Relaxed structures: amorphous SiO2/HfO2 with an oxide layer of 50% Pa and 50% Ta

Each slab has the added oxide between SiO2 below and HfO2 above. Learned potentials melted, quenched and relaxed it. DFT then relaxed only its middle, for up to 12 steps.

A slab (Hf24O116Pa4Si24Ta4), relaxed in r2SCAN:
172
Lattice="10.5 0 0 0 10.5 0 0 0 30" pbc="T T F"
O 7.487 4.775 5.38
O 4.785 4.361 5.489
O 6.222 2.207 5.652
O 2.153 3.563 5.849
O 9.976 4.324 5.813
O 9.567 6.902 5.845
Si 6.265 3.812 5.938
O 0.274 1.742 6.139
Si 8.825 5.439 6.143
O 1.538 8.068 6.065
O 9.984 9.557 6.234
O 6.051 10.086 6.212
O 8.296 1.01 6.306
Si 0.625 3.317 6.383
Si 3.409 4.463 6.372
O 2.889 5.972 6.394
O 4.306 8.141 6.469
Si 6.728 1.001 6.636
Si 10.488 8.053 6.583
Si 9.77 0.587 6.726
Si 2.859 7.511 6.834
Si 5.507 8.925 7.215
O 6.395 3.799 7.559
O 8.242 5.737 7.629
O 6.797 7.999 7.653
O 0.604 3.731 7.937
O 3.838 4.085 7.906
O 0.049 7.833 8.235
O 9.853 0.628 8.333
O 6.477 1.127 8.264
Si 7.15 6.618 8.446
O 2.609 7.785 8.417
O 4.895 9.647 8.534
Si 5.287 4.387 8.568
O 5.663 5.964 8.634
Si 1.311 8.339 9.194
O 1.412 9.962 9.225
Si 5.895 0.13 9.396
Si 0.891 3.451 9.501
Si 0.212 0.452 9.631
O 7.808 6.908 9.891
O 0.666 1.927 9.984
O 5.29 3.729 10.045
O 7.228 9.971 10.069
O 2.274 3.715 10.396
O 0.06 4.496 10.492
O 5.032 0.743 10.62
O 7.76 4.308 10.791
O 1.319 7.99 10.799
O 9.791 10.3 10.777
Si 7.683 5.915 11.156
Si 6.188 4.143 11.327
Si 8.261 10.331 11.269
Si 1.288 4.298 11.591
O 3.038 9.878 11.567
O 6.118 5.765 11.679
Si 4.464 0.015 11.955
O 7.862 1.187 12.04
Si 1.958 8.81 12.083
O 2.099 5.462 12.286
O 8.708 6.349 12.296
O 8.138 9.138 12.41
O 5.471 9.309 12.418
O 6.074 3.235 12.635
O 0.669 3.373 12.786
O 0.851 9.605 12.988
O 2.725 7.786 13.1
O 4.346 1.019 13.215
Si 6.772 9.206 13.366
Si 1.927 6.451 13.533
O 0.393 6.906 13.675
Ta 9.063 7.33 13.877
Pa 7.257 2.043 13.961
O 7.022 7.796 14.104
O 9.866 1.403 14.189
Si 0.471 2.646 14.2
O 1.711 1.597 14.429
O 6.861 10.456 14.371
Ta 0.547 10.348 14.74
O 2.367 5.745 14.907
O 9.591 8.989 14.921
O 5.594 5.355 15.084
O 2.374 9.891 15.218
Pa 3.788 1.362 15.274
O 8.265 3.175 15.335
O 8.776 6.247 15.269
O 5.611 2.144 15.396
O 0.403 3.643 15.459
O 4.587 8.287 15.946
Pa 6.372 6.674 16.078
O 2.985 3.157 16.296
Ta 2.182 4.795 16.553
O 0.165 0.002 16.703
O 0.99 7.959 16.656
Hf 9.301 3.952 16.913
O 7.572 8.181 16.879
Pa 2.919 8.444 16.908
Hf 9.491 8.591 17.073
O 3.675 0.51 17.238
O 0.432 5.275 17.24
O 3.537 5.989 17.179
O 7.611 5.083 17.276
O 9.71 2.328 18.11
O 9.557 7.274 18.63
O 5.702 6.758 18.733
O 4.891 9.149 18.707
O 9.234 9.787 18.738
Hf 0.226 0.567 18.762
O 2.232 4.445 18.794
O 2.061 9.944 18.87
O 5.757 1.272 19.042
O 2.212 7.128 18.972
Ta 4.182 0.368 19.096
O 5.596 4.26 19.136
O 9.237 4.655 19.095
Hf 7.278 5.509 19.225
Hf 3.977 5.774 19.287
Hf 0.472 5.914 19.297
O 3.687 1.949 20.242
O 0.596 1.988 20.225
O 7.728 1.966 20.441
Hf 5.908 2.785 20.439
Hf 9.284 3.087 20.391
O 7.542 7.14 20.425
Hf 5.773 8.303 20.367
Hf 9.124 8.513 20.419
Hf 2.21 3.256 20.483
Hf 2.121 8.53 20.473
O 4.008 7.258 20.682
O 0.412 7.302 20.77
O 0.355 9.834 20.803
O 7.432 4.383 20.917
O 0.515 4.539 20.893
O 3.76 4.557 20.935
O 7.371 9.588 20.893
O 3.896 9.854 20.879
O 2.173 3.341 22.539
O 5.675 3.338 22.537
O 9.17 3.34 22.536
O 2.177 8.591 22.543
O 5.67 8.589 22.537
O 9.172 8.588 22.54
O 2.172 0.618 22.735
O 5.67 0.617 22.736
O 9.172 0.616 22.733
O 2.173 5.869 22.734
O 5.673 5.866 22.731
O 9.173 5.868 22.734
Hf 0.422 4.756 23.021
Hf 3.922 4.754 23.02
Hf 7.422 4.754 23.02
Hf 0.422 10.005 23.024
Hf 3.921 10.004 23.025
Hf 7.42 10.004 23.022
Hf 2.172 2.091 24.124
Hf 5.672 2.091 24.124
Hf 9.171 2.092 24.121
Hf 2.174 7.34 24.126
Hf 5.673 7.341 24.122
Hf 9.173 7.341 24.125
O 0.421 0.946 24.548
O 7.422 0.946 24.546
O 0.419 3.388 24.495
O 3.923 3.386 24.495
O 7.422 3.388 24.498
O 0.423 6.195 24.548
O 3.924 6.193 24.546
O 7.423 6.195 24.546
O 0.421 8.637 24.499
O 3.925 8.636 24.502
O 7.42 8.637 24.496
O 3.92 0.945 24.55

A slab (Hf24O116Pa4Si24Ta4), relaxed in r2SCAN:
172
Lattice="10.5 0 0 0 10.5 0 0 0 30" pbc="T T F"
O 8.751 1.072 5.303
O 0.899 1.515 5.42
O 9.747 3.645 5.511
O 7.981 8.925 5.581
O 6.188 0.344 5.781
O 3.649 1.097 5.835
O 9.071 6.394 5.787
Si 9.928 2.061 5.891
Si 7.746 10.481 6.021
O 7.373 4.471 6.16
Si 8.949 4.845 6.293
Si 2.13 1.106 6.419
Si 8.864 7.868 6.462
O 10.311 8.581 6.542
Si 5.07 1.144 6.633
O 5.533 2.681 6.8
O 1.906 10.106 6.995
Si 6.373 3.944 7.31
O 9.815 1.931 7.52
O 8.029 0.079 7.626
O 2.064 2.247 7.552
O 5.334 5.141 7.651
Si 0.784 9.171 7.679
O 9.45 4.824 7.849
O 8.181 7.773 7.947
O 4.922 0.519 8.134
O 1.421 7.861 8.364
Si 9.256 0.728 8.459
O 7.304 3.575 8.604
O 10.433 10.126 8.691
O 3.167 4.187 8.8
Si 4.35 5.271 8.92
Si 2.384 2.801 9.015
O 3.718 6.763 8.999
Si 8.446 4.567 9.102
O 7.613 5.864 9.5
Si 8.176 7.367 9.506
Si 2.352 7.396 9.568
Si 4.665 0.949 9.707
O 3.268 1.743 9.807
O 0.992 2.968 9.762
O 9.224 1.417 9.96
O 7.077 8.353 10.136
O 5.861 1.89 10.274
O 2.604 8.772 10.348
O 9.227 3.994 10.355
O 5.05 5.13 10.401
O 9.556 7.249 10.371
Si 10.117 2.675 10.508
O 1.531 6.403 10.557
O 4.504 10.328 10.851
Si 0.197 6.748 11.435
Si 3.651 9.117 11.513
O 4.801 7.983 11.603
Si 6.415 8.059 11.591
Si 5.955 2.437 11.811
Si 5.87 5.243 11.806
O 6.744 3.867 11.874
O 6.859 6.54 11.967
O 0.065 2.651 12.095
O 10.428 5.384 12.301
O 4.49 2.786 12.411
O 0.398 7.984 12.448
O 7.012 9.216 12.498
O 6.681 1.371 12.765
O 2.75 9.066 12.881
Si 0.419 4.058 13.077
O 4.964 5.404 13.172
Si 7.26 0.009 13.418
O 4.328 0.401 13.527
O 8.808 0.319 13.56
Si 1.343 8.6 13.63
O 1.959 1.6 13.753
O 1.859 4.19 13.822
Hf 10.476 1.241 13.943
Pa 3.641 2.52 14.332
O 10.038 3.417 14.29
O 4.884 7.994 14.322
O 0.675 9.887 14.341
O 1.629 7.499 14.751
O 6.597 10.023 14.846
Ta 5.037 6.157 14.931
Ta 4.55 9.783 14.916
O 4.434 4.431 15.64
O 6.717 6.142 15.613
O 4.872 1.201 15.835
O 10.254 5.69 15.802
O 0.011 1.591 15.925
Hf 0.788 3.803 15.985
O 2.942 10.15 16.087
O 2.572 2.668 16.325
O 3.745 7.029 16.326
O 7.925 1.008 16.53
O 8.141 3.869 16.521
Hf 1.219 6.944 16.625
O 2.054 5.105 16.846
Hf 8.458 5.832 16.805
O 8.271 7.973 16.774
O 5.213 9.176 16.872
Hf 1.103 0.167 16.992
O 0.681 8.828 17.188
Pa 7.391 9.677 17.165
Ta 8.891 2.428 17.465
Hf 4.194 0.595 17.629
Hf 3.664 4.08 17.628
O 10.472 3.435 17.746
Ta 4.19 7.653 18.04
O 10.196 6.529 18.108
O 9.899 0.686 18.328
O 4.776 2.464 18.266
O 4.853 5.718 18.301
O 2.295 0.85 18.5
O 7.842 5.869 18.745
O 2.494 7.029 18.694
O 6.011 0.226 18.766
O 3.622 9.378 18.837
O 7.871 2.551 18.97
O 5.886 7.88 19.028
O 2.709 4.164 19.383
O 8.176 9.244 19.495
Pa 9.492 7.338 19.825
Hf 6.091 2.133 19.873
Hf 6.161 5.826 19.971
O 0.164 9.066 20.245
Hf 9.602 0.268 20.28
O 5.92 3.967 20.282
Hf 2.673 0.028 20.426
Hf 2.518 5.767 20.366
Pa 6.074 9.312 20.645
O 4.288 1.212 20.782
O 7.598 0.949 20.928
O 0.862 1.067 20.895
O 0.686 6.449 20.889
O 4.329 6.456 20.885
O 7.54 7.088 20.974
O 4.206 9.138 21.177
O 2.491 0.025 22.561
O 5.995 0.023 22.562
O 9.49 0.03 22.564
O 2.489 5.273 22.566
O 5.99 5.274 22.564
O 9.497 5.28 22.569
O 2.492 2.551 22.758
O 5.994 2.55 22.758
O 9.492 2.558 22.755
O 2.492 7.8 22.76
O 5.994 7.8 22.759
O 9.494 7.806 22.758
Hf 0.74 1.439 23.044
Hf 4.242 1.437 23.045
Hf 7.744 1.438 23.047
Hf 4.242 6.686 23.049
Hf 7.744 6.689 23.048
Hf 0.742 6.687 23.052
Hf 2.492 4.022 24.149
Hf 5.993 4.022 24.147
Hf 9.493 4.024 24.15
Hf 2.493 9.273 24.146
Hf 5.994 9.273 24.147
Hf 9.493 9.276 24.148
O 0.741 0.068 24.516
O 4.242 0.066 24.518
O 7.741 0.066 24.522
O 0.743 5.317 24.529
O 4.241 5.315 24.522
O 7.74 5.316 24.519
O 0.741 2.874 24.573
O 4.243 2.874 24.572
O 7.744 2.874 24.575
O 0.743 8.127 24.576
O 4.243 8.125 24.572
O 7.744 8.125 24.575

A slab (Hf24O116Pa4Si24Ta4), relaxed in r2SCAN:
172
Lattice="10.5 0 0 0 10.5 0 0 0 31" pbc="T T F"
O 8.5 3.417 5.419
O 6.526 1.433 5.938
Si 7.221 2.867 6.339
O 3.839 0.305 6.507
O 5.876 3.805 6.552
Si 9.366 3.855 6.809
Si 5.399 0.698 6.904
O 0.466 3.497 7.029
O 9.153 5.465 6.961
O 6.089 9.77 7.172
O 1.533 9.385 7.358
Si 2.679 0.043 7.655
O 8.234 2.994 7.691
O 3.312 3.668 7.652
O 7.688 7.738 7.749
O 1.906 1.447 7.887
Si 4.943 3.433 7.862
Si 1.785 3.06 7.954
O 5.182 1.82 8.094
Si 8.811 6.591 8.082
O 10.291 7.312 8.274
Si 6.584 8.789 8.339
Si 1.046 8.331 8.537
O 5.672 4.279 9.042
O 2.461 7.602 8.981
O 5.242 8.067 8.962
O 3.459 9.999 9.001
O 8.081 5.749 9.279
O 7.314 9.8 9.388
O 1.367 3.552 9.45
Si 3.756 8.474 9.533
O 0.505 9.265 9.751
O 0.165 1.428 10.423
Si 8.454 4.84 10.638
Si 0.574 2.966 10.7
Si 5.687 4.499 10.679
O 9.773 3.938 10.801
Si 0.023 10.368 10.862
O 7.174 3.883 11.001
Si 7.436 9.816 10.995
O 3.886 8.361 11.125
O 5.898 6.03 11.259
O 8.969 10.187 11.31
O 4.346 3.953 11.437
O 6.306 0.355 11.513
O 7.1 8.357 11.627
O 8.532 6.069 11.716
O 3.767 1.498 11.804
O 1.675 3.139 11.873
Si 7.102 6.809 12.05
Si 3.249 2.99 12.239
O 0.972 10.198 12.155
Si 5.037 0.716 12.452
Si 3.905 8.419 12.749
O 10.281 8.146 13.211
O 2.392 8.227 13.237
O 4.496 9.877 13.161
Si 1.065 9.119 13.36
O 5.583 1.803 13.523
O 4.782 7.302 13.493
O 7.215 6.667 13.683
O 3.201 3.264 13.837
Hf 9.3 7.082 14.486
O 8.007 2.546 14.732
O 9.364 5.06 14.803
O 1.215 9.933 14.761
Ta 5.61 6.221 14.908
O 9.337 0.314 15.132
Ta 6.328 2.036 15.226
O 6.597 4.59 15.234
O 3.989 5.294 15.156
Si 3.445 3.779 15.35
O 8.226 8.487 15.351
O 6.679 0.218 15.499
O 0.943 2.051 15.465
Si 0.377 0.57 15.555
O 0.449 7.007 15.629
Si 8.119 10.004 15.842
O 4.594 2.771 15.982
Ta 8.413 4.057 15.991
O 5.795 7.176 16.427
O 2.423 3.855 16.624
O 6.89 2.706 17.113
O 0.552 0.355 17.22
O 9.496 2.835 17.215
Si 0.432 7.137 17.204
O 8.208 5.247 17.398
O 8.302 10.226 17.436
Hf 1.138 2.586 17.485
O 9.388 7.557 17.649
O 4.04 8.879 17.692
O 1.204 8.457 17.758
O 4.99 5.022 18.018
O 2.796 1.489 18.065
O 0.627 5.86 18.187
Hf 2.485 9.992 18.371
Pa 4.672 3.108 18.459
Hf 9.865 9.423 18.502
Pa 5.008 7.259 18.564
O 5.752 1.07 18.72
Pa 8.069 2.075 18.829
O 3.123 6.702 19.015
Hf 8.938 6.001 19.113
O 0.897 3.49 19.389
O 9.15 0.452 19.641
O 8.845 3.886 19.647
O 7.13 6.626 19.688
O 0.932 10.129 19.721
O 6.376 3.341 19.758
O 6.294 9.141 19.778
Hf 1.799 5.45 19.892
O 3.371 4.118 19.995
O 9.47 8.095 20.077
O 3.545 9.612 20.098
Ta 5.3 0.249 20.413
O 4.021 1.666 20.582
O 10.314 5.707 20.714
O 4.9 7.238 21.085
O 6.644 1.188 21.299
Hf 10.257 3.595 21.337
O 1.845 7.035 21.315
Hf 10.427 0.404 21.383
O 9.08 1.988 21.448
Pa 7.063 8.014 21.45
O 1.264 1.904 21.658
Hf 3.102 3.016 21.71
Hf 3.325 8.364 21.665
Hf 6.901 3.158 21.753
Hf 10.38 7.627 21.812
O 1.632 4.425 22.052
O 8.907 9.54 22.144
O 5.064 3.897 22.205
O 8.473 4.311 22.236
O 8.504 6.911 22.238
O 1.36 9.425 22.195
O 5.068 9.638 22.164
O 3.323 3.059 23.819
O 6.82 3.062 23.822
O 10.326 3.066 23.818
O 3.325 8.31 23.81
O 6.824 8.314 23.815
O 10.324 8.316 23.819
O 3.326 0.337 24.013
O 6.826 0.342 24.008
O 10.326 0.342 24.005
O 3.324 5.584 24.006
O 6.826 5.589 24.009
O 10.323 5.593 24.016
Hf 1.571 4.474 24.301
Hf 5.074 4.47 24.3
Hf 8.575 4.476 24.303
Hf 1.575 9.724 24.297
Hf 5.076 9.724 24.297
Hf 8.576 9.725 24.297
Hf 3.325 1.808 25.403
Hf 6.826 1.807 25.403
Hf 10.326 1.809 25.399
Hf 3.326 7.058 25.394
Hf 6.825 7.06 25.398
Hf 10.325 7.063 25.404
O 1.573 0.659 25.826
O 5.078 0.661 25.824
O 8.576 0.659 25.825
O 1.571 3.101 25.775
O 5.07 3.103 25.779
O 8.577 3.101 25.773
O 1.577 5.912 25.827
O 5.075 5.911 25.82
O 8.573 5.913 25.832
O 1.577 8.353 25.769
O 5.074 8.352 25.768
O 8.574 8.355 25.771

A slab (Hf24O116Pa4Si24Ta4), relaxed in r2SCAN:
172
Lattice="10.5 0 0 0 10.5 0 0 0 30" pbc="T T F"
O 1.021 2.878 5.387
O 8.848 3.365 5.366
O 9.662 0.844 5.517
O 8.934 8.699 5.514
O 3.728 3.622 5.552
O 1.872 5.429 5.573
O 8.555 5.945 5.596
O 6.349 4.383 5.848
O 5.6 1.878 5.855
Si 10.038 2.383 5.906
Si 2.183 3.877 5.982
Si 7.954 4.515 6.113
O 3.03 7.819 6.201
Si 8.817 10.15 6.249
Si 5.149 3.364 6.3
Si 9.135 7.288 6.315
O 4.617 9.996 6.369
O 7.244 10.468 6.365
Si 1.817 6.752 6.529
O 0.26 7.228 6.493
Si 5.798 0.552 6.745
Si 4.233 8.568 7.035
O 5.679 7.827 7.23
O 10.024 2.492 7.534
O 2.139 3.711 7.603
O 8.171 4.303 7.728
O 8.223 7.359 7.674
O 9.385 9.998 7.75
O 4.959 3.397 7.928
O 2.187 6.271 8.04
O 5.723 0.973 8.327
Si 6.803 7.678 8.399
Si 9.48 3.697 8.476
O 3.749 8.803 8.55
O 1.15 9.013 8.547
O 0.044 4.913 8.579
Si 1.66 4.864 8.635
Si 10.202 9.527 9.031
Si 5.281 2.351 9.111
O 6.863 9.138 9.091
Si 2.512 9.183 9.465
O 6.611 6.634 9.648
O 0.047 0.473 9.791
O 2.608 0.245 9.873
O 9.093 2.966 9.885
O 6.558 2.71 10.023
O 4.027 2.484 10.109
O 2.304 4.59 10.062
O 9.266 8.727 10.069
Si 7.81 9.41 10.356
O 7.889 0.483 10.611
Si 7.919 2.129 10.644
Si 1.332 0.818 10.72
Si 2.923 3.356 10.925
O 2.444 8.384 10.878
O 1.655 2.335 11.14
Si 6.774 6.735 11.269
O 7.173 8.419 11.541
O 7.992 5.858 11.884
O 1.123 10.386 12.029
O 5.435 6.486 12.109
O 7.952 2.411 12.228
O 3.564 4.035 12.231
Si 1.72 8.893 12.27
O 0.561 7.823 12.611
Si 8.327 5.697 13.519
O 6.451 0.512 13.591
O 2.675 9.046 13.562
Pa 4.213 5.468 13.722
O 2.186 6.064 13.708
O 9.913 5.845 13.796
Ta 7.193 2.373 13.944
Si 0.726 6.803 13.893
Pa 6.666 8.93 13.868
O 5.352 3.007 14.055
O 7.76 4.268 14.054
O 7.488 6.962 14.158
O 8.556 9.582 14.421
O 4.727 7.484 14.658
O 3.219 0.894 14.998
O 8.484 1.607 15.099
O 3.118 3.982 15.12
O 0.871 7.713 15.232
O 0.208 0.101 15.543
Ta 4.168 2.33 15.514
Si 9.1 0.127 15.571
Pa 2.062 9.462 15.598
O 5.283 5.287 15.661
O 6.431 8.999 15.906
O 5.779 1.661 16.251
O 0.634 4.712 16.292
Pa 5.505 7.042 16.707
Ta 2.259 4.552 16.841
O 4.273 9.411 17.033
O 8.383 10.289 17.021
O 3.233 2.681 17.232
O 3.148 6.208 17.275
Hf 6.11 10.48 17.326
O 7.335 6.431 17.402
O 1.765 9.476 17.565
O 6.615 8.986 18.642
O 4.707 0.778 18.84
O 2.054 4.275 18.816
O 7.205 1.093 18.902
O 9.645 3.942 18.902
Hf 8.639 5.88 18.875
O 0.258 6.13 18.923
O 4.63 7.562 18.928
Hf 3.348 9.494 18.869
O 7.26 4.085 18.975
O 9.71 1.062 19.092
O 4.477 4.358 19.224
O 9.123 7.898 19.181
Hf 8.553 9.768 19.165
Hf 3.281 2.534 19.359
Ta 8.394 2.592 19.528
Hf 3.189 6.12 19.49
O 2.282 0.606 19.582
O 2.227 8.052 19.749
O 7.055 6.245 20.272
Hf 0.557 4.445 20.396
Hf 0.376 7.547 20.393
Hf 5.948 4.464 20.53
Hf 5.983 7.974 20.472
Hf 5.891 0.787 20.575
Hf 0.599 0.982 20.56
O 1.731 2.726 20.676
O 10.152 9.602 20.789
O 7.285 9.704 20.848
O 4.579 9.575 20.875
O 4.549 2.441 20.959
O 7.102 2.581 20.955
O 9.713 2.618 21.023
O 1.819 5.915 20.951
O 9.606 5.921 21.03
O 4.609 6.148 21.031
O 0.427 0.817 22.635
O 0.428 4.312 22.639
O 0.428 7.818 22.637
O 5.68 0.82 22.655
O 5.678 4.318 22.654
O 5.681 7.814 22.653
O 3.152 0.816 22.842
O 8.399 0.813 22.839
O 3.154 4.312 22.845
O 8.399 4.315 22.832
O 3.155 7.817 22.844
O 8.4 7.813 22.829
Hf 4.27 2.564 23.14
Hf 9.517 2.564 23.117
Hf 4.271 6.066 23.137
Hf 9.518 6.064 23.117
Hf 4.269 9.567 23.136
Hf 9.517 9.563 23.116
Hf 1.676 0.814 24.225
Hf 6.935 0.812 24.236
Hf 1.68 4.311 24.227
Hf 6.936 4.313 24.233
Hf 1.679 7.815 24.224
Hf 6.937 7.811 24.232
O 0.385 2.563 24.592
O 5.641 2.568 24.613
O 8.084 2.565 24.65
O 0.386 6.065 24.591
O 5.64 6.065 24.613
O 8.084 6.064 24.648
O 0.384 9.569 24.59
O 5.64 9.567 24.608
O 2.827 2.561 24.661
O 2.826 6.064 24.654
O 2.825 9.564 24.657
O 8.083 9.558 24.65

A slab (Hf24O116Pa4Si24Ta4), relaxed in r2SCAN:
172
Lattice="10.5 0 0 0 10.5 0 0 0 30" pbc="T T F"
O 0.013 8.662 5.248
O 0.058 4.29 5.256
O 8.322 10.027 5.327
O 9.067 2.102 5.365
O 1.52 6.485 5.499
O 8.272 7.332 5.522
O 6.614 1.457 5.646
O 2.605 4.09 5.621
O 2.578 8.879 5.588
O 8.034 4.657 5.718
Si 9.26 3.594 5.925
Si 9.034 8.709 5.898
Si 8.101 0.973 6.001
Si 1.323 4.971 5.996
Si 1.286 8.006 5.976
O 4.821 10.1 6.011
O 4.25 2.17 6.105
O 4.728 7.453 6.142
O 4.949 4.838 6.444
Si 3.943 8.838 6.438
Si 5.319 1.043 6.501
Si 3.852 3.66 6.534
Si 8.076 6.075 6.525
Si 5.199 6.271 7.148
O 6.773 6.34 7.409
O 9.481 3.463 7.542
O 9.126 8.83 7.522
O 8.233 0.871 7.624
O 1.112 4.947 7.624
O 9.29 6.03 7.607
O 1.049 8.034 7.589
O 3.565 8.89 8.017
O 5.707 0.946 8.092
O 3.523 3.583 8.094
Si 10.117 4.784 8.246
Si 10.39 8.672 8.525
O 4.507 6.543 8.596
Si 7.152 0.854 8.843
O 1.491 1.993 8.871
Si 2.028 3.534 9.041
O 0.581 10.058 9.114
Si 4.173 7.959 9.259
O 5.662 8.519 9.427
O 0.443 4.258 9.592
O 7.366 2.177 9.773
O 9.988 7.87 9.826
O 7.52 10.131 9.792
Si 0.711 0.979 9.878
O 9.724 1.289 10.398
O 2.745 3.577 10.507
Si 6.619 9.055 10.575
O 3.446 7.68 10.704
Si 8.436 2.047 10.992
O 9.151 5.892 11.027
O 1.65 1.202 11.242
Si 9.169 7.49 11.154
O 7.641 7.995 11.176
O 8.957 3.413 11.593
O 5.604 9.699 11.639
Si 2.605 2.462 11.654
O 7.688 1.267 12.193
O 3.991 1.901 12.238
Si 9.065 4.851 12.255
Si 3.574 7.192 12.312
O 9.894 8.02 12.498
O 2.447 6.041 12.697
O 5.087 6.718 12.693
O 2.197 3.385 13.016
O 10.489 4.95 13.052
O 7.735 5.187 13.076
O 3.276 8.52 13.223
Pa 4.558 10.326 13.315
Si 1.548 4.901 13.45
Si 7.216 1.225 13.73
O 6.845 10.171 14.001
O 5.745 1.857 14.061
Ta 6.263 5.959 14.136
O 5.015 4.523 14.209
O 7.739 7.641 14.235
Hf 4.006 2.87 14.259
O 3.177 0.715 14.439
Ta 9.757 8.158 14.418
O 8.33 1.943 14.641
O 1.032 8.671 14.665
O 1.701 4.799 15.052
O 4.771 9.372 15.363
O 9.153 9.672 15.364
O 9.92 6.613 15.5
O 5.632 7.02 15.54
O 7.409 5.05 15.629
Hf 6.796 8.782 15.622
Hf 2.721 9.013 15.651
O 0.602 1.88 15.848
O 3.35 2.985 16.12
Pa 9.23 1.255 16.378
O 7.244 0.121 16.708
O 9.778 3.858 16.692
Ta 8.829 5.545 16.67
Pa 1.567 3.557 16.871
O 2.481 7.51 16.873
O 7.75 7.466 17.004
O 2.088 10.239 17.053
O 10.326 1.028 18.254
O 10.181 5.992 18.279
O 2.268 1.963 18.424
O 5.231 2.021 18.383
O 2.478 5.104 18.415
O 7.809 5.145 18.365
O 5.681 8.951 18.413
Hf 6.487 0.361 18.535
O 7.868 2.098 18.486
O 5.277 5.177 18.491
Hf 6.431 6.956 18.468
O 0.197 8.873 18.5
Pa 1.47 7.073 18.685
Ta 1.483 0.022 18.809
Hf 6.504 3.625 18.945
O 2.694 8.944 19.233
O 8.108 10.276 19.522
O 7.912 7.307 19.726
Hf 3.733 2.066 19.84
O 9.906 3.563 19.78
Hf 9.387 1.682 19.998
O 4.97 7.074 20.036
Hf 3.879 5.256 20.114
Hf 9.306 8.771 20.124
Hf 9.154 5.433 20.164
Hf 4.416 8.951 20.271
O 5.319 0.299 20.383
O 2.506 0.645 20.472
O 5.108 3.488 20.465
O 0.163 10.354 20.521
O 10.475 7.143 20.59
O 2.634 3.619 20.701
O 7.466 4.095 20.697
O 2.425 6.502 20.793
O 8.156 1.362 21.608
O 0.215 1.895 21.795
O 10.469 5.028 21.923
O 3.203 9.248 21.869
O 8.246 6.143 21.986
O 8.418 8.973 22.042
O 4.83 5.357 22.102
O 5.734 8.731 22.183
Hf 1.337 3.526 22.348
Hf 1.623 0.18 22.383
Hf 6.321 3.838 22.369
Hf 6.763 0.077 22.451
O 5.626 1.916 22.523
Hf 1.229 6.787 22.605
O 0.771 8.756 22.72
O 2.65 2.076 22.875
Hf 6.901 7.26 23.131
Hf 9.321 1.762 23.293
O 7.954 3.257 23.415
O 2.265 4.982 23.354
Hf 9.11 5.069 23.511
Hf 4.109 8.896 23.586
O 6.831 5.333 23.817
O 2.812 7.31 23.812
Hf 9.494 9.04 23.752
O 0.142 0.312 23.904
O 10.417 3.45 23.936
Hf 4.119 5.57 23.917
O 8.143 0.218 23.959
Hf 4.236 1.667 23.956
O 10.193 6.729 23.997
O 2.914 10.459 24.116
O 5.427 10.477 24.077
O 5.198 7.283 24.35
O 4.567 3.617 24.431
O 7.96 8.018 24.523
